Relaxed crystal structures

PtZn3 (Pm-3m), relaxed in r2SCAN:
{"group": "Pm-3m", "cell": {"a": 3.823}, "sites": [["Pt", "1a", 0, 0, 0], ["Zn", "3c", 0, 0.5, 0.5]]}

PtAu3 (Pm-3m), relaxed in r2SCAN:
{"group": "Pm-3m", "cell": {"a": 4.074}, "sites": [["Pt", "1a", 0, 0, 0], ["Au", "3c", 0, 0.5, 0.5]]}

Mg3Pt (Pm-3m), relaxed in r2SCAN:
{"group": "Pm-3m", "cell": {"a": 4.132}, "sites": [["Pt", "1a", 0, 0, 0], ["Mg", "3c", 0, 0.5, 0.5]]}
